Relaxed crystal structures

Pb2MgO5 (Cmcm), relaxed in HSE06:
{"group": "Cmcm", "cell": {"a": 4.093, "b": 10.755, "c": 10.436}, "sites": [["Pb", "8f", 0, 0.1353, 0.0689], ["Mg", "4c", 0, 0.8122, 0.25], ["O", "4c", 0, 0.2348, 0.25], ["O", "8f", 0, 0.0535, 0.6167], ["O", "8f", 0, 0.301, 0.5735]]}

MgPt3O6 (Cmmm), relaxed in HSE06:
{"group": "Cmmm", "cell": {"a": 7.079, "b": 9.883, "c": 3.158}, "sites": [["Pt", "2a", 0, 0, 0], ["Pt", "4f", 0.25, 0.25, 0.5], ["Mg", "2b", 0.5, 0, 0], ["O", "8p", 0.2116, 0.1285, 0], ["O", "4j", 0, 0.3495, 0.5]]}

Mg3ScO3N (P4/mmm), relaxed in HSE06:
{"group": "P4/mmm", "cell": {"a": 3.055, "c": 8.534}, "sites": [["Sc", "1a", 0, 0, 0], ["N", "1c", 0.5, 0.5, 0], ["O", "2g", 0, 0, 0.2585], ["Mg", "2h", 0.5, 0.5, 0.2567], ["Mg", "1b", 0, 0, 0.5], ["O", "1d", 0.5, 0.5, 0.5]]}

Mg3TiCO3 (P4/mmm), relaxed in HSE06:
{"group": "P4/mmm", "cell": {"a": 2.978, "c": 8.641}, "sites": [["Ti", "1a", 0, 0, 0], ["C", "1c", 0.5, 0.5, 0], ["O", "2g", 0, 0, 0.2567], ["Mg", "2h", 0.5, 0.5, 0.2571], ["Mg", "1b", 0, 0, 0.5], ["O", "1d", 0.5, 0.5, 0.5]]}

Mg3ScO3N (P4/nmm), relaxed in HSE06:
{"group": "P4/nmm", "origin": 2, "cell": {"a": 3.055, "c": 17.031}, "sites": [["Sc", "2c", 0.25, 0.25, 0.0668], ["N", "2c", 0.25, 0.25, 0.9333], ["O", "2c", 0.25, 0.25, 0.1971], ["Mg", "2c", 0.25, 0.25, 0.8039], ["Mg", "2c", 0.25, 0.25, 0.3181], ["O", "2c", 0.25, 0.25, 0.6821], ["O", "2c", 0.25, 0.25, 0.4394], ["Mg", "2c", 0.25, 0.25, 0.5607]]}

La3MgO4N (P4/mmm), relaxed in HSE06:
{"group": "P4/mmm", "cell": {"a": 3.83, "c": 8.968}, "sites": [["Mg", "1a", 0, 0, 0], ["O", "2f", 0, 0.5, 0], ["O", "2g", 0, 0, 0.2397], ["La", "2h", 0.5, 0.5, 0.1937], ["La", "1b", 0, 0, 0.5], ["N", "1d", 0.5, 0.5, 0.5]]}

MgCd3O4 (Pmn21), relaxed in HSE06:
{"group": "Pmn2_1", "cell": {"a": 7.052, "b": 6.113, "c": 5.584}, "sites": [["Mg", "2a", 0, 0.8301, 0], ["Cd", "2a", 0, 0.1601, 0.495], ["Cd", "4b", 0.248, 0.3313, -0.0038], ["O", "2a", 0, 0.8271, 0.3521], ["O", "2a", 0, 0.1374, 0.8914], ["O", "4b", 0.2672, 0.3228, 0.3932]]}

LuMg4O4N (I4/mmm), relaxed in HSE06:
{"group": "I4/mmm", "cell": {"a": 3.142, "c": 21.292}, "sites": [["Lu", "2a", 0, 0, 0], ["N", "2b", 0, 0, 0.5], ["O", "4e", 0, 0, 0.1073], ["Mg", "4e", 0, 0, 0.2024], ["O", "4e", 0, 0, 0.298], ["Mg", "4e", 0, 0, 0.3941]]}
